Relaxed structures from a DFT study of CH3CH(CH3)OH adsorbed on Ir(111)

They can include metastable forms and reference structures, such as a clean host or a free molecule. Learned potentials proposed many of the starting structures, and made any amorphous part.

A slab (C3H8Ir96O), relaxed in rev-vdW-DF2 with the first 64 atoms held:
108
Lattice="10.9144 0 0 -5.4572 9.4522 0 0 0 30" pbc="T T F"
Ir 1.364 0.788 6
Ir 4.093 0.788 6
Ir 6.822 0.788 6
Ir 9.55 0.788 6
Ir 0 3.151 6
Ir 2.729 3.151 6
Ir 5.457 3.151 6
Ir 8.186 3.151 6
Ir -1.364 5.514 6
Ir 1.364 5.514 6
Ir 4.093 5.514 6
Ir 6.822 5.514 6
Ir -2.729 7.877 6
Ir 0 7.877 6
Ir 2.729 7.877 6
Ir 5.457 7.877 6
Ir 0 0 8.228
Ir 2.729 0 8.228
Ir 5.457 0 8.228
Ir 8.186 0 8.228
Ir -1.364 2.363 8.228
Ir 1.364 2.363 8.228
Ir 4.093 2.363 8.228
Ir 6.822 2.363 8.228
Ir -2.729 4.726 8.228
Ir 0 4.726 8.228
Ir 2.729 4.726 8.228
Ir 5.457 4.726 8.228
Ir -4.093 7.089 8.228
Ir -1.364 7.089 8.228
Ir 1.364 7.089 8.228
Ir 4.093 7.089 8.228
Ir 0 1.575 10.456
Ir 2.729 1.575 10.456
Ir 5.457 1.575 10.456
Ir 8.186 1.575 10.456
Ir -1.364 3.938 10.456
Ir 1.364 3.938 10.456
Ir 4.093 3.938 10.456
Ir 6.822 3.938 10.456
Ir -2.729 6.301 10.456
Ir 0 6.301 10.456
Ir 2.729 6.301 10.456
Ir 5.457 6.301 10.456
Ir -4.093 8.665 10.456
Ir -1.364 8.665 10.456
Ir 1.364 8.665 10.456
Ir 4.093 8.665 10.456
Ir 1.364 0.788 12.684
Ir 4.093 0.788 12.684
Ir 6.822 0.788 12.684
Ir 9.55 0.788 12.684
Ir 0 3.151 12.684
Ir 2.729 3.151 12.684
Ir 5.457 3.151 12.684
Ir 8.186 3.151 12.684
Ir -1.364 5.514 12.684
Ir 1.364 5.514 12.684
Ir 4.093 5.514 12.684
Ir 6.822 5.514 12.684
Ir -2.729 7.877 12.684
Ir 0 7.877 12.684
Ir 2.729 7.877 12.684
Ir 5.457 7.877 12.684
Ir -1.361 2.358 14.894
Ir 1.369 2.362 14.901
Ir 4.097 2.361 14.902
Ir 6.828 2.36 14.895
Ir -2.723 4.728 14.92
Ir 0.001 4.724 14.902
Ir 2.732 4.722 14.902
Ir 5.465 4.723 14.901
Ir -4.081 7.081 14.922
Ir -1.368 7.081 14.923
Ir 1.367 7.087 14.899
Ir 4.097 7.087 14.899
Ir -5.453 9.449 14.901
Ir -2.724 9.448 14.899
Ir 0.005 9.448 14.898
Ir 2.733 9.45 14.901
Ir 0.011 1.57 17.083
Ir 2.743 1.571 17.083
Ir 5.471 1.569 17.085
Ir 8.199 1.567 17.083
Ir -1.34 3.914 17.083
Ir 1.376 3.931 17.086
Ir 4.106 3.93 17.085
Ir 6.823 3.914 17.079
Ir -2.717 6.304 17.139
Ir 0.031 6.294 17.081
Ir 2.741 6.294 17.084
Ir 5.451 6.291 17.082
Ir -4.087 8.68 17.081
Ir -1.344 8.674 17.079
Ir 1.377 8.657 17.083
Ir 4.103 8.658 17.084
H -2.456 5.172 19.421
O -2.656 6.134 19.378
H 6.18 6.227 19.556
H -3.744 8.508 19.722
C 7.064 6.402 20.206
C -3.786 7.856 20.612
H 7.011 4.383 20.999
H -4.688 8.124 21.18
H -2.895 8.053 21.228
C 7.057 5.422 21.362
H -2.961 5.547 21.988
H 6.17 5.595 21.987

A slab (C3H8Ir96O), relaxed in rev-vdW-DF2 with the first 64 atoms held:
108
Lattice="10.9144 0 0 -5.4572 9.4522 0 0 0 30" pbc="T T F"
Ir 1.364 0.788 6
Ir 4.093 0.788 6
Ir 6.822 0.788 6
Ir 9.55 0.788 6
Ir 0 3.151 6
Ir 2.729 3.151 6
Ir 5.457 3.151 6
Ir 8.186 3.151 6
Ir -1.364 5.514 6
Ir 1.364 5.514 6
Ir 4.093 5.514 6
Ir 6.822 5.514 6
Ir -2.729 7.877 6
Ir 0 7.877 6
Ir 2.729 7.877 6
Ir 5.457 7.877 6
Ir 0 0 8.228
Ir 2.729 0 8.228
Ir 5.457 0 8.228
Ir 8.186 0 8.228
Ir -1.364 2.363 8.228
Ir 1.364 2.363 8.228
Ir 4.093 2.363 8.228
Ir 6.822 2.363 8.228
Ir -2.729 4.726 8.228
Ir 0 4.726 8.228
Ir 2.729 4.726 8.228
Ir 5.457 4.726 8.228
Ir -4.093 7.089 8.228
Ir -1.364 7.089 8.228
Ir 1.364 7.089 8.228
Ir 4.093 7.089 8.228
Ir 0 1.575 10.456
Ir 2.729 1.575 10.456
Ir 5.457 1.575 10.456
Ir 8.186 1.575 10.456
Ir -1.364 3.938 10.456
Ir 1.364 3.938 10.456
Ir 4.093 3.938 10.456
Ir 6.822 3.938 10.456
Ir -2.729 6.301 10.456
Ir 0 6.301 10.456
Ir 2.729 6.301 10.456
Ir 5.457 6.301 10.456
Ir -4.093 8.665 10.456
Ir -1.364 8.665 10.456
Ir 1.364 8.665 10.456
Ir 4.093 8.665 10.456
Ir 1.364 0.788 12.684
Ir 4.093 0.788 12.684
Ir 6.822 0.788 12.684
Ir 9.55 0.788 12.684
Ir 0 3.151 12.684
Ir 2.729 3.151 12.684
Ir 5.457 3.151 12.684
Ir 8.186 3.151 12.684
Ir -1.364 5.514 12.684
Ir 1.364 5.514 12.684
Ir 4.093 5.514 12.684
Ir 6.822 5.514 12.684
Ir -2.729 7.877 12.684
Ir 0 7.877 12.684
Ir 2.729 7.877 12.684
Ir 5.457 7.877 12.684
Ir -1.361 2.361 14.901
Ir 1.368 2.36 14.901
Ir 4.098 2.359 14.899
Ir 6.826 2.358 14.898
Ir -2.722 4.723 14.895
Ir 0.003 4.721 14.894
Ir 2.733 4.725 14.901
Ir 5.461 4.724 14.902
Ir -4.086 7.087 14.9
Ir -1.359 7.091 14.92
Ir 1.365 7.087 14.902
Ir 4.096 7.085 14.902
Ir -5.453 9.45 14.899
Ir -2.717 9.444 14.921
Ir -0.005 9.444 14.924
Ir 2.731 9.449 14.899
Ir 0.01 1.569 17.084
Ir 2.735 1.591 17.08
Ir 5.477 1.585 17.079
Ir 8.198 1.568 17.083
Ir -1.352 3.93 17.083
Ir 1.375 3.933 17.083
Ir 4.107 3.934 17.083
Ir 6.835 3.931 17.085
Ir -2.728 6.277 17.079
Ir 0.024 6.277 17.083
Ir 2.74 6.295 17.087
Ir 5.469 6.293 17.085
Ir -4.1 8.654 17.081
Ir -1.353 8.667 17.139
Ir 1.394 8.657 17.081
Ir 4.105 8.657 17.084
H -1.124 7.531 19.422
O -1.32 8.493 19.381
H -3.401 8.602 19.514
H 3.065 1.418 19.733
C -2.529 8.76 20.187
C 2.993 0.755 20.613
H -2.625 6.73 20.945
H 2.078 1.024 21.16
H 3.868 0.937 21.255
C -2.576 7.762 21.326
H -3.477 7.936 21.931
H -1.695 7.867 21.977

A slab (C3H8Ir96O), relaxed in rev-vdW-DF2 with the first 64 atoms held:
108
Lattice="10.9144 0 0 -5.4572 9.4522 0 0 0 30" pbc="T T F"
Ir 1.364 0.788 6
Ir 4.093 0.788 6
Ir 6.822 0.788 6
Ir 9.55 0.788 6
Ir 0 3.151 6
Ir 2.729 3.151 6
Ir 5.457 3.151 6
Ir 8.186 3.151 6
Ir -1.364 5.514 6
Ir 1.364 5.514 6
Ir 4.093 5.514 6
Ir 6.822 5.514 6
Ir -2.729 7.877 6
Ir 0 7.877 6
Ir 2.729 7.877 6
Ir 5.457 7.877 6
Ir 0 0 8.228
Ir 2.729 0 8.228
Ir 5.457 0 8.228
Ir 8.186 0 8.228
Ir -1.364 2.363 8.228
Ir 1.364 2.363 8.228
Ir 4.093 2.363 8.228
Ir 6.822 2.363 8.228
Ir -2.729 4.726 8.228
Ir 0 4.726 8.228
Ir 2.729 4.726 8.228
Ir 5.457 4.726 8.228
Ir -4.093 7.089 8.228
Ir -1.364 7.089 8.228
Ir 1.364 7.089 8.228
Ir 4.093 7.089 8.228
Ir 0 1.575 10.456
Ir 2.729 1.575 10.456
Ir 5.457 1.575 10.456
Ir 8.186 1.575 10.456
Ir -1.364 3.938 10.456
Ir 1.364 3.938 10.456
Ir 4.093 3.938 10.456
Ir 6.822 3.938 10.456
Ir -2.729 6.301 10.456
Ir 0 6.301 10.456
Ir 2.729 6.301 10.456
Ir 5.457 6.301 10.456
Ir -4.093 8.665 10.456
Ir -1.364 8.665 10.456
Ir 1.364 8.665 10.456
Ir 4.093 8.665 10.456
Ir 1.364 0.788 12.684
Ir 4.093 0.788 12.684
Ir 6.822 0.788 12.684
Ir 9.55 0.788 12.684
Ir 0 3.151 12.684
Ir 2.729 3.151 12.684
Ir 5.457 3.151 12.684
Ir 8.186 3.151 12.684
Ir -1.364 5.514 12.684
Ir 1.364 5.514 12.684
Ir 4.093 5.514 12.684
Ir 6.822 5.514 12.684
Ir -2.729 7.877 12.684
Ir 0 7.877 12.684
Ir 2.729 7.877 12.684
Ir 5.457 7.877 12.684
Ir -1.358 2.358 14.892
Ir 1.368 2.36 14.896
Ir 4.097 2.362 14.9
Ir 6.825 2.361 14.901
Ir -2.722 4.724 14.9
Ir 0.004 4.729 14.921
Ir 2.728 4.723 14.901
Ir 5.461 4.723 14.902
Ir -4.088 7.087 14.899
Ir -1.351 7.081 14.924
Ir 1.36 7.081 14.921
Ir 4.095 7.086 14.9
Ir -5.454 9.45 14.899
Ir -2.725 9.449 14.9
Ir 0.003 9.448 14.898
Ir 2.731 9.447 14.9
Ir 0.011 1.567 17.083
Ir 2.74 1.569 17.083
Ir 5.469 1.571 17.083
Ir 8.2 1.571 17.084
Ir -1.365 3.916 17.079
Ir 1.386 3.913 17.081
Ir 4.106 3.929 17.084
Ir 6.834 3.931 17.085
Ir -2.735 6.291 17.079
Ir 0.014 6.303 17.149
Ir 2.761 6.292 17.079
Ir 5.47 6.294 17.083
Ir -4.082 8.658 17.083
Ir -1.362 8.677 17.079
Ir 1.383 8.675 17.078
Ir 4.108 8.659 17.083
H -0.304 5.123 19.449
O -0.213 6.1 19.406
H 2.577 6.28 19.637
H 1.214 8.439 19.636
H -0.378 8.482 20.447
H 1.95 4.831 20.472
C 1.999 5.93 20.514
C 0.621 6.559 20.535
C 0.639 8.071 20.506
H 0.065 6.216 21.426
H 2.555 6.219 21.419
H 1.128 8.452 21.414

A slab (C3H8Ir96O), relaxed in rev-vdW-DF2 with the first 64 atoms held:
108
Lattice="10.9144 0 0 -5.4572 9.4522 0 0 0 30" pbc="T T F"
Ir 1.364 0.788 6
Ir 4.093 0.788 6
Ir 6.822 0.788 6
Ir 9.55 0.788 6
Ir 0 3.151 6
Ir 2.729 3.151 6
Ir 5.457 3.151 6
Ir 8.186 3.151 6
Ir -1.364 5.514 6
Ir 1.364 5.514 6
Ir 4.093 5.514 6
Ir 6.822 5.514 6
Ir -2.729 7.877 6
Ir 0 7.877 6
Ir 2.729 7.877 6
Ir 5.457 7.877 6
Ir 0 0 8.228
Ir 2.729 0 8.228
Ir 5.457 0 8.228
Ir 8.186 0 8.228
Ir -1.364 2.363 8.228
Ir 1.364 2.363 8.228
Ir 4.093 2.363 8.228
Ir 6.822 2.363 8.228
Ir -2.729 4.726 8.228
Ir 0 4.726 8.228
Ir 2.729 4.726 8.228
Ir 5.457 4.726 8.228
Ir -4.093 7.089 8.228
Ir -1.364 7.089 8.228
Ir 1.364 7.089 8.228
Ir 4.093 7.089 8.228
Ir 0 1.575 10.456
Ir 2.729 1.575 10.456
Ir 5.457 1.575 10.456
Ir 8.186 1.575 10.456
Ir -1.364 3.938 10.456
Ir 1.364 3.938 10.456
Ir 4.093 3.938 10.456
Ir 6.822 3.938 10.456
Ir -2.729 6.301 10.456
Ir 0 6.301 10.456
Ir 2.729 6.301 10.456
Ir 5.457 6.301 10.456
Ir -4.093 8.665 10.456
Ir -1.364 8.665 10.456
Ir 1.364 8.665 10.456
Ir 4.093 8.665 10.456
Ir 1.364 0.788 12.684
Ir 4.093 0.788 12.684
Ir 6.822 0.788 12.684
Ir 9.55 0.788 12.684
Ir 0 3.151 12.684
Ir 2.729 3.151 12.684
Ir 5.457 3.151 12.684
Ir 8.186 3.151 12.684
Ir -1.364 5.514 12.684
Ir 1.364 5.514 12.684
Ir 4.093 5.514 12.684
Ir 6.822 5.514 12.684
Ir -2.729 7.877 12.684
Ir 0 7.877 12.684
Ir 2.729 7.877 12.684
Ir 5.457 7.877 12.684
Ir -1.361 2.368 14.92
Ir 1.366 2.361 14.902
Ir 4.097 2.36 14.902
Ir 6.828 2.362 14.9
Ir -2.721 4.72 14.919
Ir -0.006 4.719 14.925
Ir 2.732 4.724 14.898
Ir 5.46 4.725 14.895
Ir -4.09 7.086 14.9
Ir -1.361 7.084 14.902
Ir 1.368 7.085 14.898
Ir 4.097 7.087 14.9
Ir -5.454 9.449 14.897
Ir 2.735 9.45 14.895
Ir -2.724 9.451 14.901
Ir 0.004 9.451 14.902
Ir 0.022 1.549 17.081
Ir 2.743 1.567 17.086
Ir 5.469 1.567 17.086
Ir 8.181 1.553 17.078
Ir -1.341 3.93 17.14
Ir 1.4 3.933 17.079
Ir 4.109 3.932 17.083
Ir 6.815 3.926 17.084
Ir -2.722 6.31 17.082
Ir 0.018 6.311 17.079
Ir 2.742 6.295 17.083
Ir 5.469 6.293 17.083
Ir -4.08 8.655 17.084
Ir -1.351 8.658 17.084
Ir 1.378 8.656 17.085
Ir 4.105 8.656 17.083
H 8.476 3.595 19.427
O -1.501 3.888 19.382
H -0.39 2.124 19.519
H 1.094 4.115 19.74
C -0.68 2.963 20.19
C 0.55 3.727 20.619
H 8.507 1.889 20.945
H 1.232 3.059 21.166
C 9.384 2.435 21.328
H 0.279 4.577 21.263
H -0.941 1.733 21.934
H -1.871 3.255 21.978

A slab (C3H8Ir96O), relaxed in rev-vdW-DF2 with the first 64 atoms held:
108
Lattice="10.9144 0 0 -5.4572 9.4522 0 0 0 30" pbc="T T F"
Ir 1.364 0.788 6
Ir 4.093 0.788 6
Ir 6.822 0.788 6
Ir 9.55 0.788 6
Ir 0 3.151 6
Ir 2.729 3.151 6
Ir 5.457 3.151 6
Ir 8.186 3.151 6
Ir -1.364 5.514 6
Ir 1.364 5.514 6
Ir 4.093 5.514 6
Ir 6.822 5.514 6
Ir -2.729 7.877 6
Ir 0 7.877 6
Ir 2.729 7.877 6
Ir 5.457 7.877 6
Ir 0 0 8.228
Ir 2.729 0 8.228
Ir 5.457 0 8.228
Ir 8.186 0 8.228
Ir -1.364 2.363 8.228
Ir 1.364 2.363 8.228
Ir 4.093 2.363 8.228
Ir 6.822 2.363 8.228
Ir -2.729 4.726 8.228
Ir 0 4.726 8.228
Ir 2.729 4.726 8.228
Ir 5.457 4.726 8.228
Ir -4.093 7.089 8.228
Ir -1.364 7.089 8.228
Ir 1.364 7.089 8.228
Ir 4.093 7.089 8.228
Ir 0 1.575 10.456
Ir 2.729 1.575 10.456
Ir 5.457 1.575 10.456
Ir 8.186 1.575 10.456
Ir -1.364 3.938 10.456
Ir 1.364 3.938 10.456
Ir 4.093 3.938 10.456
Ir 6.822 3.938 10.456
Ir -2.729 6.301 10.456
Ir 0 6.301 10.456
Ir 2.729 6.301 10.456
Ir 5.457 6.301 10.456
Ir -4.093 8.665 10.456
Ir -1.364 8.665 10.456
Ir 1.364 8.665 10.456
Ir 4.093 8.665 10.456
Ir 1.364 0.788 12.684
Ir 4.093 0.788 12.684
Ir 6.822 0.788 12.684
Ir 9.55 0.788 12.684
Ir 0 3.151 12.684
Ir 2.729 3.151 12.684
Ir 5.457 3.151 12.684
Ir 8.186 3.151 12.684
Ir -1.364 5.514 12.684
Ir 1.364 5.514 12.684
Ir 4.093 5.514 12.684
Ir 6.822 5.514 12.684
Ir -2.729 7.877 12.684
Ir 0 7.877 12.684
Ir 2.729 7.877 12.684
Ir 5.457 7.877 12.684
Ir -1.36 2.361 14.901
Ir 1.369 2.36 14.899
Ir 4.098 2.359 14.9
Ir 6.827 2.36 14.897
Ir -2.722 4.724 14.898
Ir 0.004 4.722 14.894
Ir 2.733 4.725 14.902
Ir 5.461 4.724 14.902
Ir -4.086 7.087 14.901
Ir -1.358 7.092 14.92
Ir 1.366 7.088 14.901
Ir 4.096 7.086 14.902
Ir -5.452 9.45 14.9
Ir -2.715 9.443 14.925
Ir -0.001 9.445 14.92
Ir 2.733 9.451 14.895
Ir 0.01 1.57 17.083
Ir 2.73 1.588 17.08
Ir 5.479 1.585 17.079
Ir 8.2 1.568 17.083
Ir -1.351 3.933 17.083
Ir 1.375 3.933 17.083
Ir 4.106 3.934 17.084
Ir 6.836 3.932 17.085
Ir -2.726 6.283 17.081
Ir 0.025 6.28 17.083
Ir 2.741 6.294 17.087
Ir 5.47 6.293 17.084
Ir -4.1 8.654 17.082
Ir -1.358 8.667 17.139
Ir 1.401 8.652 17.079
Ir 4.106 8.658 17.084
H -0.508 7.891 19.428
O -1.232 8.554 19.384
H 5.187 0.952 19.507
H 2.72 1.223 19.749
C 4.616 0.28 20.186
C 3.339 0.957 20.624
H 0.966 8.787 20.926
H 3.575 1.886 21.162
H 2.748 0.297 21.277
C 0.054 9.269 21.316
H 5.825 0.682 21.916
H -0.474 8.563 21.974
